Relaxed structures from a DFT study of a free-standing 1.27 nm diameter [111] nanowire of NiAl (Pm-3m); 54 atoms per repeat

They can include metastable forms, forms that only their symmetry keeps from distorting, and reference structures, such as a clean host or a free molecule. Many lattices were held, and may come from another functional.

A wire (27 Al and 27 Ni atoms), relaxed in PBEsol:
54
Lattice="4.9564 0 0 0 22.8 0 0 -11.4 19.7454" pbc="T F F"
Al 2.478 5.7 4.385
Al 0.841 3.387 4.567
Ni 0 5.7 4.607
Al 4.116 8.013 4.567
Ni 3.368 3.498 4.715
Ni 1.589 7.902 4.715
Al 2.493 2.105 6.457
Al 2.463 9.295 6.457
Ni 0.017 2.271 6.609
Ni 1.708 4.552 6.569
Al 4.164 4.563 6.573
Al 0.792 6.837 6.573
Ni 3.248 6.848 6.569
Ni 4.94 9.129 6.609
Al 4.115 0.944 8.467
Ni 1.635 1.159 8.535
Al 0.826 3.384 8.535
Ni 3.304 3.384 8.535
Al 2.478 5.7 8.55
Ni 1.652 8.016 8.536
Al 4.13 8.016 8.536
Ni 3.321 10.241 8.535
Al 0.841 10.456 8.467
Ni 0 5.7 8.558
Al 0.812 -0.051 10.522
Ni 3.241 0.132 10.544
Al 2.444 2.274 10.538
Ni 4.9 2.265 10.53
Ni 1.653 4.562 10.53
Al 4.131 4.555 10.534
Al 0.826 6.845 10.534
Ni 3.304 6.838 10.53
Ni 0.056 9.135 10.53
Al 2.512 9.126 10.538
Ni 1.715 11.267 10.544
Al 4.145 11.451 10.522
Ni 1.653 1.14 12.506
Al 0.861 3.411 12.507
Ni 3.361 3.414 12.518
Ni 0 5.7 12.547
Al 2.478 5.7 12.548
Ni 1.596 7.987 12.518
Al 4.096 7.989 12.507
Ni 3.303 10.26 12.506
Al 4.131 0.948 12.616
Al 0.826 10.452 12.616
Ni 0.064 2.335 14.359
Ni 4.893 9.066 14.359
Al 2.493 2.262 14.529
Ni 1.669 4.588 14.475
Ni 3.287 6.812 14.475
Al 2.463 9.138 14.529
Al 4.146 4.539 14.694
Al 0.811 6.861 14.694

A wire (27 Al and 27 Ni atoms), relaxed in r2SCAN:
54
Lattice="4.9564 0 0 0 22.8 0 0 -11.4 19.7454" pbc="T F F"
Al 2.478 5.7 4.392
Al 0.846 3.39 4.569
Ni 0 5.7 4.605
Al 4.111 8.01 4.569
Ni 3.369 3.491 4.708
Ni 1.587 7.908 4.707
Al 2.489 2.112 6.457
Al 2.467 9.287 6.457
Ni 0.013 2.272 6.609
Ni 1.702 4.556 6.572
Al 4.16 4.559 6.564
Al 0.797 6.841 6.564
Ni 3.254 6.844 6.572
Ni 4.943 9.128 6.61
Al 4.115 0.948 8.474
Ni 1.633 1.161 8.536
Al 0.822 3.384 8.535
Ni 3.3 3.386 8.537
Ni 1.657 8.014 8.537
Al 4.134 8.016 8.536
Ni 3.324 10.239 8.536
Al 0.842 10.452 8.474
Ni 0 5.7 8.552
Al 2.478 5.7 8.553
Al 0.807 -0.048 10.525
Ni 3.24 0.123 10.542
Al 2.446 2.265 10.539
Ni 4.902 2.269 10.533
Ni 1.655 4.557 10.532
Al 4.132 4.558 10.532
Al 0.825 6.842 10.532
Ni 3.301 6.843 10.532
Ni 0.054 9.131 10.533
Al 2.51 9.136 10.539
Ni 1.716 11.277 10.543
Al 4.149 11.448 10.525
Ni 1.657 1.138 12.507
Al 0.86 3.406 12.515
Ni 3.36 3.413 12.514
Ni 0 5.7 12.545
Al 2.478 5.7 12.547
Ni 1.596 7.987 12.514
Al 4.096 7.994 12.515
Ni 3.3 10.262 12.507
Al 4.134 0.954 12.613
Al 0.822 10.446 12.613
Ni 0.069 2.331 14.368
Ni 4.888 9.068 14.368
Al 2.499 2.262 14.525
Ni 1.673 4.589 14.474
Ni 3.283 6.811 14.474
Al 2.457 9.139 14.525
Al 4.147 4.536 14.687
Al 0.809 6.864 14.688
